Relaxed structures from a DFT study of V on Ru's site at the prismatic ⟨a⟩ edge dislocation in Ru (P63/mmc)

They can include metastable forms and reference structures, such as a clean host or a free molecule. Learned potentials proposed many of the starting structures, and made any amorphous part.

The defect in the dipole's cell (Ru647V), relaxed in PBEsol with the first 430 atoms held:
648
Lattice="36.5623 0 0 1.2785 27.9945 0 0 0 8.4954" pbc="T T T"
Ru 24.765 1.202 0.001
Ru 27.54 1.221 0.001
Ru 21.99 1.262 0.001
Ru 30.333 1.317 0.001
Ru 19.19 1.385 0.001
Ru 33.139 1.44 0.001
Ru 16.396 1.511 0.001
Ru 13.59 1.647 0.001
Ru 35.95 1.571 0.001
Ru 10.767 1.772 0.001
Ru 26.142 3.534 0.001
Ru 20.654 3.629 0.001
Ru 23.401 3.554 0.001
Ru 28.887 3.576 0.001
Ru 17.89 3.741 0.001
Ru 31.65 3.666 0.001
Ru 34.426 3.784 0.001
Ru 0.657 3.914 0.001
Ru 15.121 3.865 0.001
Ru 12.313 3.998 0.001
Ru 3.474 4.056 0.001
Ru 9.509 4.143 0.001
Ru 6.395 4.243 0.001
Ru 22.066 5.915 0.001
Ru 24.777 5.869 0.001
Ru 27.488 5.876 0.001
Ru 30.207 5.932 0.001
Ru 19.352 6 0.001
Ru 32.933 6.026 0.001
Ru 16.627 6.112 0.001
Ru 35.669 6.143 0.001
Ru 13.882 6.231 0.001
Ru 1.887 6.271 0.001
Ru 4.671 6.44 0
Ru 8.126 6.424 0.002
Ru 11.076 6.373 0.001
Ru 23.445 8.224 0.001
Ru 26.122 8.202 0.002
Ru 28.802 8.229 0.001
Ru 20.774 8.295 0.001
Ru 31.477 8.304 0.001
Ru 18.115 8.397 0.001
Ru 34.137 8.417 0.001
Ru 15.479 8.521 0.001
Ru 36.764 8.554 0.001
Ru 2.775 8.739 0.001
Ru 12.884 8.674 0.001
Ru 5.314 8.927 0
Ru 10.343 8.872 0.001
Ru 7.816 8.973 0
Ru 24.787 10.545 0.002
Ru 27.44 10.544 0.001
Ru 22.142 10.601 0.001
Ru 30.089 10.6 0.002
Ru 19.509 10.702 0.001
Ru 32.725 10.705 0.001
Ru 16.89 10.828 0.001
Ru 35.343 10.842 0.001
Ru 1.378 11.002 0.001
Ru 14.286 10.968 0.001
Ru 11.699 11.111 0
Ru 23.478 12.915 0.002
Ru 26.106 12.871 0.002
Ru 28.738 12.902 0.002
Ru 20.863 13.015 0.002
Ru 31.356 13.002 0.001
Ru 18.256 13.143 0.001
Ru 33.964 13.14 0.001
Ru 15.657 13.281 0.001
Ru 24.801 15.219 0.002
Ru 27.408 15.195 0.002
Ru 22.201 15.318 0.001
Ru 30.01 15.296 0.002
Ru 32.605 15.429 0.001
Ru 19.609 15.453 0.001
Ru 17.01 15.596 0.001
Ru 26.113 17.502 0.002
Ru 23.556 17.621 0.002
Ru 28.656 17.57 0.002
Ru 31.23 17.734 0.002
Ru 20.979 17.776 0.001
Ru 18.384 17.911 0.001
Ru 24.909 19.923 0.001
Ru 22.401 20.035 0.002
Ru 27.337 19.977 0.003
Ru 29.827 19.96 0.001
Ru 19.825 20.2 0.001
Ru 32.367 20.16 0.001
Ru 17.189 20.329 0.001
Ru 24.338 22.386 0.001
Ru 27.632 22.355 0.001
Ru 30.596 22.431 0.001
Ru 21.509 22.469 0.001
Ru 18.721 22.591 0.001
Ru 26.011 24.479 0.002
Ru 28.972 24.601 0.001
Ru 23.066 24.681 0.001
Ru 20.261 24.809 0.001
Ru 31.834 24.757 0.001
Ru 17.467 24.945 0.001
Ru 24.633 26.893 0.001
Ru 27.444 26.863 0.001
Ru 21.782 27.03 0.001
Ru 30.282 26.962 0.001
Ru 33.114 27.098 0.001
Ru 18.981 27.157 0.001
Ru 16.175 27.292 0.001
Ru 26.152 0.435 2.125
Ru 23.372 0.461 2.125
Ru 28.958 0.516 2.125
Ru 20.559 0.578 2.125
Ru 31.766 0.639 2.125
Ru 17.763 0.703 2.125
Ru 14.957 0.839 2.125
Ru 34.579 0.771 2.125
Ru 12.157 0.965 2.125
Ru 22.014 2.82 2.125
Ru 24.768 2.768 2.125
Ru 27.522 2.782 2.125
Ru 19.245 2.928 2.125
Ru 30.288 2.863 2.125
Ru 16.472 3.05 2.125
Ru 33.07 2.978 2.125
Ru 35.86 3.106 2.125
Ru 2.108 3.243 2.125
Ru 13.678 3.187 2.125
Ru 10.872 3.315 2.124
Ru 4.968 3.399 2.125
Ru 7.934 3.515 2.124
Ru 23.413 5.112 2.125
Ru 26.134 5.093 2.125
Ru 28.861 5.13 2.125
Ru 20.689 5.183 2.125
Ru 31.595 5.213 2.125
Ru 17.957 5.288 2.125
Ru 34.339 5.323 2.125
Ru 0.541 5.446 2.125
Ru 15.217 5.404 2.125
Ru 12.43 5.527 2.125
Ru 3.346 5.568 2.125
Ru 6.318 5.638 2.125
Ru 9.603 5.611 2.124
Ru 24.779 7.427 2.125
Ru 27.469 7.432 2.125
Ru 22.092 7.472 2.125
Ru 30.161 7.484 2.125
Ru 19.414 7.556 2.125
Ru 32.845 7.577 2.125
Ru 16.748 7.666 2.125
Ru 35.508 7.695 2.125
Ru 1.57 7.84 2.125
Ru 14.112 7.795 2.125
Ru 4.108 8.04 2.125
Ru 6.596 8.019 2.122
Ru 11.534 7.96 2.124
Ru 9.025 8.075 2.125
Ru 23.453 9.779 2.125
Ru 26.115 9.755 2.125
Ru 28.778 9.782 2.125
Ru 20.803 9.855 2.125
Ru 31.433 9.858 2.125
Ru 18.169 9.961 2.125
Ru 34.069 9.974 2.125
Ru 15.552 10.085 2.125
Ru 36.681 10.11 2.125
Ru 12.957 10.219 2.124
Ru 2.706 10.267 2.124
Ru 10.38 10.374 2.124
Ru 24.786 12.099 2.125
Ru 27.429 12.095 2.126
Ru 22.152 12.162 2.125
Ru 30.068 12.155 2.125
Ru 19.533 12.269 2.125
Ru 32.691 12.267 2.125
Ru 16.926 12.399 2.125
Ru 35.298 12.409 2.125
Ru 14.328 12.541 2.125
Ru 26.103 14.41 2.126
Ru 28.726 14.444 2.126
Ru 23.483 14.462 2.125
Ru 20.877 14.573 2.125
Ru 31.336 14.554 2.125
Ru 18.28 14.714 2.125
Ru 33.936 14.703 2.125
Ru 15.679 14.852 2.125
Ru 27.396 16.73 2.126
Ru 24.816 16.764 2.125
Ru 29.973 16.85 2.126
Ru 22.238 16.884 2.125
Ru 19.65 17.027 2.125
Ru 32.559 16.998 2.125
Ru 17.046 17.167 2.125
Ru 26.119 19.024 2.126
Ru 23.592 19.123 2.125
Ru 28.622 19.073 2.126
Ru 21.052 19.321 2.125
Ru 31.161 19.262 2.125
Ru 18.457 19.474 2.125
Ru 22.864 21.622 2.125
Ru 25.816 21.575 2.124
Ru 29.276 21.558 2.126
Ru 32.054 21.729 2.125
Ru 20.056 21.765 2.125
Ru 17.312 21.883 2.125
Ru 27.551 23.753 2.124
Ru 24.431 23.853 2.125
Ru 30.466 23.945 2.125
Ru 21.627 23.997 2.125
Ru 18.818 24.131 2.125
Ru 26.044 26.086 2.125
Ru 23.173 26.223 2.125
Ru 28.871 26.155 2.125
Ru 20.35 26.348 2.125
Ru 31.738 26.294 2.125
Ru 17.544 26.485 2.125
Ru 24.765 1.202 4.249
Ru 27.54 1.221 4.249
Ru 21.99 1.262 4.249
Ru 30.333 1.317 4.249
Ru 19.19 1.385 4.249
Ru 33.139 1.44 4.249
Ru 16.396 1.511 4.249
Ru 13.59 1.647 4.249
Ru 35.95 1.571 4.249
Ru 10.767 1.772 4.249
Ru 26.142 3.534 4.249
Ru 20.654 3.629 4.249
Ru 23.401 3.554 4.249
Ru 28.887 3.576 4.249
Ru 17.89 3.741 4.249
Ru 31.65 3.666 4.249
Ru 34.426 3.784 4.249
Ru 0.657 3.914 4.249
Ru 15.121 3.864 4.249
Ru 12.313 3.998 4.249
Ru 3.474 4.056 4.248
Ru 9.509 4.143 4.249
Ru 6.395 4.243 4.249
Ru 22.066 5.915 4.249
Ru 24.777 5.869 4.249
Ru 27.488 5.876 4.249
Ru 30.207 5.932 4.249
Ru 19.352 6 4.249
Ru 32.933 6.026 4.249
Ru 16.627 6.112 4.249
Ru 35.669 6.143 4.249
Ru 13.882 6.231 4.248
Ru 1.887 6.271 4.248
Ru 4.671 6.439 4.248
Ru 8.126 6.424 4.25
Ru 11.076 6.373 4.249
Ru 23.445 8.224 4.249
Ru 26.122 8.202 4.249
Ru 28.802 8.229 4.249
Ru 20.774 8.295 4.249
Ru 31.477 8.304 4.249
Ru 18.115 8.397 4.249
Ru 34.137 8.417 4.249
Ru 15.479 8.521 4.249
Ru 36.764 8.554 4.249
Ru 2.775 8.739 4.248
Ru 12.884 8.674 4.248
Ru 5.314 8.927 4.248
Ru 10.343 8.872 4.249
Ru 7.816 8.973 4.247
Ru 24.787 10.545 4.249
Ru 27.44 10.544 4.249
Ru 22.142 10.601 4.249
Ru 30.089 10.6 4.249
Ru 19.509 10.702 4.249
Ru 32.725 10.705 4.249
Ru 16.89 10.828 4.249
Ru 35.343 10.842 4.249
Ru 1.378 11.002 4.248
Ru 14.286 10.968 4.249
Ru 11.699 11.111 4.248
Ru 23.478 12.915 4.249
Ru 26.106 12.871 4.249
Ru 28.738 12.902 4.249
Ru 20.863 13.015 4.249
Ru 31.356 13.002 4.249
Ru 18.256 13.143 4.249
Ru 33.964 13.14 4.249
Ru 15.657 13.281 4.249
Ru 24.801 15.219 4.25
Ru 27.408 15.195 4.249
Ru 22.201 15.318 4.249
Ru 30.01 15.296 4.249
Ru 32.605 15.429 4.249
Ru 19.609 15.453 4.249
Ru 17.01 15.596 4.249
Ru 26.113 17.502 4.25
Ru 23.556 17.621 4.249
Ru 28.656 17.57 4.25
Ru 31.23 17.734 4.249
Ru 20.979 17.776 4.249
Ru 18.384 17.911 4.249
Ru 24.909 19.923 4.249
Ru 22.401 20.035 4.249
Ru 29.827 19.96 4.249
Ru 19.825 20.2 4.249
Ru 32.367 20.16 4.249
Ru 17.189 20.329 4.249
Ru 24.338 22.386 4.249
Ru 27.632 22.355 4.248
Ru 30.596 22.431 4.249
Ru 21.509 22.469 4.249
Ru 18.721 22.591 4.249
Ru 26.011 24.479 4.25
Ru 28.972 24.601 4.249
Ru 23.066 24.681 4.249
Ru 20.261 24.809 4.249
Ru 31.834 24.757 4.249
Ru 17.467 24.945 4.249
Ru 24.633 26.893 4.249
Ru 27.444 26.863 4.249
Ru 21.782 27.03 4.249
Ru 30.282 26.962 4.249
Ru 33.114 27.098 4.249
Ru 18.981 27.157 4.249
Ru 16.175 27.292 4.249
Ru 27.337 19.977 4.251
Ru 26.152 0.435 6.373
Ru 23.372 0.461 6.373
Ru 28.958 0.516 6.373
Ru 20.559 0.578 6.373
Ru 31.766 0.639 6.373
Ru 17.763 0.703 6.373
Ru 14.957 0.839 6.372
Ru 34.579 0.771 6.373
Ru 12.157 0.965 6.373
Ru 22.014 2.82 6.373
Ru 24.768 2.768 6.373
Ru 27.522 2.782 6.373
Ru 19.245 2.928 6.373
Ru 30.288 2.863 6.373
Ru 16.472 3.05 6.373
Ru 33.07 2.978 6.373
Ru 35.86 3.106 6.372
Ru 2.108 3.243 6.372
Ru 13.678 3.187 6.373
Ru 10.872 3.315 6.372
Ru 4.968 3.399 6.372
Ru 7.934 3.515 6.372
Ru 23.413 5.112 6.373
Ru 26.134 5.093 6.373
Ru 28.861 5.13 6.373
Ru 20.689 5.183 6.373
Ru 31.595 5.213 6.373
Ru 17.957 5.288 6.373
Ru 34.339 5.323 6.372
Ru 0.541 5.446 6.372
Ru 15.217 5.404 6.373
Ru 12.43 5.527 6.373
Ru 3.346 5.568 6.373
Ru 6.318 5.638 6.373
Ru 9.602 5.611 6.372
Ru 24.779 7.427 6.373
Ru 27.469 7.432 6.373
Ru 22.092 7.472 6.373
Ru 30.161 7.484 6.373
Ru 19.414 7.556 6.373
Ru 32.845 7.577 6.372
Ru 16.748 7.666 6.373
Ru 35.508 7.695 6.373
Ru 1.57 7.84 6.373
Ru 14.112 7.795 6.372
Ru 4.108 8.04 6.372
Ru 6.596 8.019 6.37
Ru 11.534 7.96 6.372
Ru 9.025 8.075 6.372
Ru 23.453 9.779 6.373
Ru 26.115 9.755 6.373
Ru 28.778 9.782 6.373
Ru 20.803 9.855 6.373
Ru 31.433 9.858 6.373
Ru 18.169 9.961 6.373
Ru 34.069 9.974 6.373
Ru 15.552 10.085 6.372
Ru 36.681 10.11 6.372
Ru 12.957 10.219 6.372
Ru 2.706 10.267 6.372
Ru 10.38 10.374 6.372
Ru 24.786 12.099 6.373
Ru 27.429 12.095 6.373
Ru 22.152 12.162 6.373
Ru 30.068 12.155 6.373
Ru 19.533 12.269 6.373
Ru 32.691 12.267 6.373
Ru 16.926 12.399 6.372
Ru 35.298 12.409 6.372
Ru 14.328 12.541 6.372
Ru 26.103 14.41 6.373
Ru 28.726 14.444 6.373
Ru 23.483 14.462 6.373
Ru 20.877 14.573 6.373
Ru 31.336 14.554 6.373
Ru 18.28 14.714 6.372
Ru 33.936 14.703 6.373
Ru 15.679 14.852 6.372
Ru 27.396 16.73 6.373
Ru 24.816 16.764 6.373
Ru 29.973 16.85 6.373
Ru 22.238 16.884 6.373
Ru 19.65 17.027 6.373
Ru 32.559 16.998 6.373
Ru 17.046 17.167 6.372
Ru 26.119 19.024 6.374
Ru 23.592 19.123 6.373
Ru 28.622 19.073 6.373
Ru 21.052 19.321 6.373
Ru 31.161 19.262 6.373
Ru 18.457 19.474 6.373
Ru 22.864 21.622 6.372
Ru 25.816 21.575 6.371
Ru 29.276 21.558 6.373
Ru 32.054 21.729 6.372
Ru 20.056 21.765 6.373
Ru 17.312 21.883 6.372
Ru 27.551 23.753 6.372
Ru 24.431 23.853 6.372
Ru 30.466 23.945 6.373
Ru 21.627 23.997 6.372
Ru 18.818 24.131 6.372
Ru 26.044 26.086 6.373
Ru 23.173 26.223 6.373
Ru 28.871 26.155 6.373
Ru 20.35 26.348 6.372
Ru 31.738 26.294 6.373
Ru 17.544 26.485 6.372
Ru 2.203 1.706 0.001
Ru 5.069 1.844 0.001
Ru 7.898 1.909 0.001
Ru 3.964 11.15 0
Ru 9.12 11.231 0.001
Ru 6.54 11.267 0
Ru 36.562 13.296 0.001
Ru 2.6 13.447 0.001
Ru 13.059 13.422 0.001
Ru 10.453 13.535 0.001
Ru 5.211 13.554 0.001
Ru 7.834 13.587 0.001
Ru 35.2 15.59 0.001
Ru 1.246 15.732 0.001
Ru 14.403 15.725 0.001
Ru 3.868 15.841 0.002
Ru 11.784 15.834 0.001
Ru 6.507 15.902 0.002
Ru 9.151 15.895 0.002
Ru 33.817 17.889 0.001
Ru 15.768 18.034 0.001
Ru 36.431 18.025 0.002
Ru 2.505 18.14 0.002
Ru 13.132 18.141 0.002
Ru 5.163 18.212 0.002
Ru 7.817 18.237 0.003
Ru 10.482 18.216 0.002
Ru 34.992 20.303 0.002
Ru 1.091 20.421 0.002
Ru 14.522 20.438 0.001
Ru 3.776 20.518 0.002
Ru 11.845 20.523 0.002
Ru 6.467 20.564 0.003
Ru 9.157 20.575 0.002
Ru 33.399 22.553 0.002
Ru 15.981 22.707 0.001
Ru 36.162 22.676 0.002
Ru 2.344 22.784 0.002
Ru 13.249 22.812 0.002
Ru 5.07 22.863 0.003
Ru 7.81 22.899 0.002
Ru 10.524 22.882 0.002
Ru 34.642 24.893 0.002
Ru 37.432 25.02 0.002
Ru 3.649 25.135 0.002
Ru 14.694 25.066 0.002
Ru 6.416 25.212 0.003
Ru 9.171 25.228 0.002
Ru 11.924 25.174 0.002
Ru 35.924 27.228 0.001
Ru 2.174 27.359 0.002
Ru 13.379 27.417 0.001
Ru 4.982 27.48 0.002
Ru 10.567 27.533 0.001
Ru 7.785 27.56 0.002
Ru 0.827 0.901 2.126
Ru 3.659 1.036 2.125
Ru 6.496 1.134 2.125
Ru 9.307 1.101 2.125
Ru 5.28 10.43 2.124
Ru 7.823 10.495 2.124
Ru 1.332 12.571 2.125
Ru 3.927 12.704 2.124
Ru 11.735 12.678 2.125
Ru 6.529 12.802 2.124
Ru 9.135 12.777 2.124
Ru 36.534 14.858 2.125
Ru 2.579 14.996 2.125
Ru 13.073 14.98 2.124
Ru 5.197 15.095 2.125
Ru 7.83 15.125 2.125
Ru 10.458 15.08 2.125
Ru 35.156 17.156 2.125
Ru 1.212 17.294 2.126
Ru 14.427 17.292 2.125
Ru 3.847 17.397 2.127
Ru 11.793 17.395 2.125
Ru 6.496 17.458 2.127
Ru 9.149 17.45 2.126
Ru 33.735 19.445 2.126
Ru 15.821 19.598 2.125
Ru 36.362 19.581 2.126
Ru 2.461 19.693 2.127
Ru 13.163 19.699 2.125
Ru 5.142 19.771 2.131
Ru 7.807 19.798 2.129
Ru 10.491 19.771 2.127
Ru 34.833 21.855 2.125
Ru 1.005 21.971 2.126
Ru 14.585 21.995 2.124
Ru 3.735 22.061 2.128
Ru 6.449 22.112 2.131
Ru 9.155 22.122 2.128
Ru 11.872 22.079 2.126
Ru 33.284 24.085 2.125
Ru 36.075 24.215 2.126
Ru 2.289 24.331 2.126
Ru 16.049 24.254 2.125
Ru 5.05 24.42 2.127
Ru 10.537 24.441 2.126
Ru 13.284 24.366 2.125
Ru 7.796 24.462 2.127
Ru 34.553 26.428 2.125
Ru 14.748 26.61 2.125
Ru 37.364 26.558 2.125
Ru 3.606 26.681 2.126
Ru 11.948 26.732 2.125
Ru 6.399 26.774 2.126
Ru 9.173 26.794 2.126
Ru 2.204 1.705 4.249
Ru 5.069 1.843 4.249
Ru 7.896 1.909 4.249
Ru 3.964 11.15 4.248
Ru 9.12 11.232 4.248
Ru 6.541 11.268 4.248
Ru 36.563 13.297 4.249
Ru 2.601 13.449 4.249
Ru 13.059 13.422 4.248
Ru 10.452 13.537 4.249
Ru 5.21 13.552 4.249
Ru 7.834 13.585 4.249
Ru 35.2 15.59 4.249
Ru 1.245 15.731 4.249
Ru 14.403 15.726 4.249
Ru 3.868 15.843 4.25
Ru 11.785 15.833 4.249
Ru 6.507 15.903 4.249
Ru 9.151 15.897 4.249
Ru 33.818 17.889 4.249
Ru 15.767 18.034 4.249
Ru 36.429 18.024 4.25
Ru 2.504 18.14 4.25
Ru 13.133 18.14 4.249
Ru 7.813 18.243 4.25
Ru 10.482 18.216 4.25
Ru 34.995 20.303 4.25
Ru 1.093 20.421 4.25
Ru 14.52 20.439 4.249
Ru 11.843 20.522 4.25
V 6.468 20.568 4.249
Ru 33.4 22.553 4.249
Ru 15.98 22.707 4.249
Ru 36.16 22.677 4.25
Ru 13.251 22.812 4.249
Ru 34.643 24.894 4.249
Ru 37.43 25.021 4.25
Ru 14.693 25.067 4.249
Ru 6.416 25.212 4.25
Ru 9.169 25.228 4.25
Ru 11.925 25.175 4.249
Ru 35.924 27.228 4.249
Ru 2.177 27.357 4.25
Ru 13.379 27.417 4.249
Ru 4.981 27.482 4.25
Ru 10.565 27.53 4.249
Ru 7.786 27.561 4.25
Ru 5.166 18.216 4.25
Ru 3.782 20.519 4.251
Ru 9.151 20.576 4.25
Ru 2.345 22.784 4.25
Ru 5.072 22.857 4.251
Ru 7.807 22.893 4.251
Ru 10.523 22.882 4.25
Ru 3.651 25.134 4.25
Ru 0.827 0.901 6.372
Ru 3.659 1.036 6.373
Ru 6.496 1.134 6.373
Ru 9.307 1.101 6.372
Ru 5.28 10.43 6.372
Ru 7.823 10.495 6.372
Ru 1.332 12.571 6.372
Ru 3.927 12.704 6.373
Ru 11.735 12.678 6.372
Ru 6.529 12.802 6.372
Ru 9.135 12.777 6.373
Ru 36.534 14.858 6.373
Ru 2.579 14.996 6.373
Ru 13.073 14.98 6.373
Ru 5.198 15.095 6.373
Ru 7.83 15.125 6.373
Ru 10.458 15.08 6.373
Ru 35.156 17.156 6.373
Ru 1.212 17.294 6.373
Ru 14.427 17.293 6.373
Ru 3.848 17.397 6.373
Ru 9.148 17.45 6.372
Ru 11.793 17.395 6.373
Ru 6.497 17.457 6.372
Ru 33.735 19.445 6.373
Ru 15.821 19.598 6.372
Ru 36.362 19.581 6.374
Ru 2.461 19.693 6.373
Ru 13.163 19.699 6.373
Ru 5.142 19.771 6.371
Ru 7.807 19.797 6.371
Ru 10.491 19.77 6.373
Ru 34.833 21.855 6.374
Ru 1.005 21.971 6.373
Ru 14.585 21.995 6.374
Ru 3.735 22.061 6.373
Ru 6.449 22.11 6.371
Ru 9.155 22.122 6.373
Ru 11.872 22.079 6.373
Ru 33.284 24.085 6.373
Ru 36.075 24.215 6.374
Ru 2.289 24.331 6.374
Ru 16.048 24.254 6.373
Ru 5.051 24.42 6.373
Ru 10.537 24.441 6.373
Ru 13.284 24.366 6.373
Ru 7.796 24.461 6.373
Ru 34.553 26.428 6.373
Ru 14.748 26.61 6.373
Ru 37.364 26.558 6.374
Ru 3.606 26.681 6.374
Ru 11.948 26.732 6.374
Ru 6.399 26.774 6.374
Ru 9.173 26.794 6.373

The defect in the perfect supercell (Ru255V), relaxed in PBEsol with the first 38 atoms held:
256
Lattice="21.528 0 0 10.764 18.6438 0 0 0 8.4954" pbc="T T T"
Ru 10.762 1.553 0
Ru 10.762 6.214 0
Ru 9.417 8.544 0
Ru 12.108 8.544 0
Ru 16.144 10.874 0
Ru 26.908 10.874 0
Ru 20.181 13.205 0
Ru 22.872 13.205 0
Ru 21.526 15.535 0
Ru 10.766 3.108 2.124
Ru 10.766 7.769 2.124
Ru 6.729 10.1 2.124
Ru 14.802 10.1 2.124
Ru 18.839 12.43 2.124
Ru 21.53 12.43 2.124
Ru 24.221 12.43 2.124
Ru 20.184 14.761 2.124
Ru 22.875 14.761 2.124
Ru 21.53 17.091 2.124
Ru 10.762 1.553 4.248
Ru 10.762 6.214 4.248
Ru 9.417 8.544 4.248
Ru 12.108 8.544 4.248
Ru 16.144 10.874 4.248
Ru 26.908 10.874 4.248
Ru 20.181 13.205 4.248
Ru 22.872 13.205 4.248
Ru 21.526 15.535 4.248
Ru 10.766 3.108 6.372
Ru 10.766 7.769 6.372
Ru 6.729 10.1 6.372
Ru 14.802 10.1 6.372
Ru 18.839 12.43 6.372
Ru 21.53 12.43 6.372
Ru 24.221 12.43 6.372
Ru 20.184 14.761 6.372
Ru 22.875 14.761 6.372
Ru 21.53 17.091 6.372
Ru 2.684 1.56 0
Ru 5.38 1.552 0
Ru 8.069 1.552 0
Ru 13.455 1.552 0.001
Ru 16.144 1.551 0.001
Ru 18.838 1.558 0.001
V 21.523 1.551 0
Ru 4.034 3.883 0
Ru 6.727 3.884 0
Ru 9.416 3.883 0
Ru 12.108 3.882 0.001
Ru 14.797 3.883 0.001
Ru 17.49 3.881 0.002
Ru 20.177 3.873 0.002
Ru 22.875 3.876 0.001
Ru 5.381 6.214 0
Ru 8.071 6.214 0
Ru 13.453 6.213 0.001
Ru 16.143 6.213 0.001
Ru 18.835 6.214 0.001
Ru 21.526 6.211 0.001
Ru 24.216 6.214 0
Ru 6.725 8.544 0
Ru 14.799 8.544 0.001
Ru 17.491 8.541 0.001
Ru 20.181 8.544 0.001
Ru 22.871 8.544 0
Ru 25.561 8.542 0
Ru 8.071 10.875 0
Ru 10.762 10.875 0
Ru 13.453 10.875 0
Ru 18.835 10.873 0
Ru 21.526 10.874 0
Ru 24.216 10.873 0
Ru 9.416 13.204 0.001
Ru 12.107 13.204 0.001
Ru 14.797 13.207 0.001
Ru 17.489 13.205 0
Ru 25.563 13.205 0
Ru 28.254 13.207 0.001
Ru 10.761 15.537 0.001
Ru 13.453 15.536 0.001
Ru 16.144 15.536 0
Ru 18.835 15.535 0
Ru 24.217 15.535 0
Ru 26.907 15.535 0.001
Ru 29.598 15.536 0.001
Ru 12.098 17.869 0.001
Ru 14.797 17.867 0.001
Ru 17.49 17.865 0
Ru 20.179 17.866 0
Ru 22.872 17.866 0
Ru 25.561 17.865 0.001
Ru 28.253 17.865 0.001
Ru 30.951 17.866 0.001
Ru 1.341 0.783 2.122
Ru 4.039 0.778 2.123
Ru 6.73 0.778 2.124
Ru 9.419 0.779 2.124
Ru 12.112 0.778 2.124
Ru 14.801 0.777 2.125
Ru 17.493 0.777 2.125
Ru 20.191 0.782 2.121
Ru 2.69 3.107 2.122
Ru 5.385 3.109 2.124
Ru 8.075 3.109 2.125
Ru 13.457 3.108 2.125
Ru 16.148 3.107 2.125
Ru 18.844 3.105 2.124
Ru 21.532 3.1 2.121
Ru 4.039 5.439 2.124
Ru 6.73 5.439 2.124
Ru 9.421 5.439 2.124
Ru 12.112 5.439 2.124
Ru 14.803 5.438 2.125
Ru 17.494 5.438 2.124
Ru 20.185 5.438 2.125
Ru 22.876 5.439 2.123
Ru 5.384 7.769 2.125
Ru 8.075 7.77 2.124
Ru 13.457 7.769 2.124
Ru 16.148 7.769 2.125
Ru 18.839 7.769 2.125
Ru 21.53 7.767 2.124
Ru 24.222 7.77 2.124
Ru 9.421 10.1 2.124
Ru 12.111 10.1 2.124
Ru 17.494 10.098 2.124
Ru 20.185 10.1 2.125
Ru 22.875 10.1 2.125
Ru 25.566 10.098 2.124
Ru 8.075 12.431 2.125
Ru 10.766 12.431 2.124
Ru 13.457 12.431 2.124
Ru 16.147 12.431 2.124
Ru 26.913 12.431 2.124
Ru 9.42 14.761 2.125
Ru 12.112 14.762 2.124
Ru 14.803 14.761 2.124
Ru 17.494 14.761 2.124
Ru 25.566 14.76 2.125
Ru 28.257 14.76 2.125
Ru 10.766 17.098 2.123
Ru 13.456 17.092 2.124
Ru 16.146 17.092 2.124
Ru 18.839 17.091 2.125
Ru 24.22 17.091 2.125
Ru 26.913 17.092 2.125
Ru 29.603 17.091 2.124
Ru 2.69 1.56 4.249
Ru 5.381 1.553 4.248
Ru 8.071 1.552 4.248
Ru 13.453 1.552 4.248
Ru 16.143 1.552 4.249
Ru 18.834 1.558 4.248
Ru 21.526 1.553 4.249
Ru 4.034 3.883 4.248
Ru 6.725 3.883 4.248
Ru 9.417 3.883 4.248
Ru 12.107 3.883 4.248
Ru 14.799 3.883 4.248
Ru 17.49 3.882 4.249
Ru 20.175 3.879 4.249
Ru 22.878 3.88 4.249
Ru 5.38 6.213 4.248
Ru 8.072 6.214 4.248
Ru 13.453 6.213 4.248
Ru 16.145 6.213 4.248
Ru 18.835 6.213 4.249
Ru 21.526 6.211 4.248
Ru 24.218 6.214 4.248
Ru 6.726 8.544 4.248
Ru 14.798 8.544 4.248
Ru 17.49 8.543 4.248
Ru 20.181 8.543 4.248
Ru 22.871 8.543 4.248
Ru 25.562 8.544 4.248
Ru 8.071 10.874 4.248
Ru 10.762 10.874 4.248
Ru 13.453 10.874 4.248
Ru 18.835 10.874 4.248
Ru 21.526 10.874 4.248
Ru 24.217 10.874 4.248
Ru 9.417 13.205 4.248
Ru 12.107 13.206 4.248
Ru 14.799 13.205 4.248
Ru 17.489 13.205 4.248
Ru 25.562 13.204 4.248
Ru 28.253 13.205 4.248
Ru 10.762 15.536 4.249
Ru 13.453 15.535 4.248
Ru 16.143 15.537 4.248
Ru 18.835 15.535 4.248
Ru 24.217 15.535 4.248
Ru 26.908 15.536 4.248
Ru 29.598 15.534 4.249
Ru 12.102 17.863 4.249
Ru 14.797 17.867 4.248
Ru 17.488 17.866 4.248
Ru 20.18 17.866 4.248
Ru 22.871 17.866 4.248
Ru 25.563 17.865 4.249
Ru 28.254 17.866 4.249
Ru 30.949 17.863 4.249
Ru 1.341 0.782 6.375
Ru 4.039 0.779 6.372
Ru 6.73 0.778 6.372
Ru 9.419 0.778 6.372
Ru 12.112 0.778 6.372
Ru 14.802 0.778 6.372
Ru 17.493 0.777 6.374
Ru 20.192 0.783 6.378
Ru 2.689 3.106 6.374
Ru 5.384 3.108 6.372
Ru 8.075 3.108 6.371
Ru 13.457 3.108 6.372
Ru 16.148 3.108 6.372
Ru 18.844 3.105 6.375
Ru 21.53 3.101 6.375
Ru 4.039 5.439 6.372
Ru 6.73 5.439 6.372
Ru 9.421 5.439 6.372
Ru 12.111 5.439 6.372
Ru 14.803 5.438 6.372
Ru 17.494 5.439 6.373
Ru 20.185 5.438 6.375
Ru 22.876 5.439 6.372
Ru 5.384 7.769 6.371
Ru 8.075 7.769 6.372
Ru 13.457 7.769 6.372
Ru 16.148 7.769 6.372
Ru 18.839 7.77 6.372
Ru 21.53 7.767 6.372
Ru 24.221 7.77 6.372
Ru 9.421 10.1 6.372
Ru 12.111 10.1 6.372
Ru 17.494 10.098 6.372
Ru 20.185 10.1 6.372
Ru 22.875 10.1 6.372
Ru 25.566 10.099 6.372
Ru 8.075 12.431 6.372
Ru 10.766 12.431 6.372
Ru 13.457 12.431 6.372
Ru 16.147 12.431 6.372
Ru 26.913 12.431 6.372
Ru 9.42 14.761 6.372
Ru 12.112 14.761 6.373
Ru 14.803 14.761 6.372
Ru 17.494 14.761 6.372
Ru 25.566 14.761 6.372
Ru 28.257 14.76 6.372
Ru 10.766 17.097 6.375
Ru 13.456 17.092 6.374
Ru 16.146 17.093 6.372
Ru 18.839 17.091 6.372
Ru 24.221 17.091 6.372
Ru 26.913 17.092 6.372
Ru 29.603 17.091 6.373
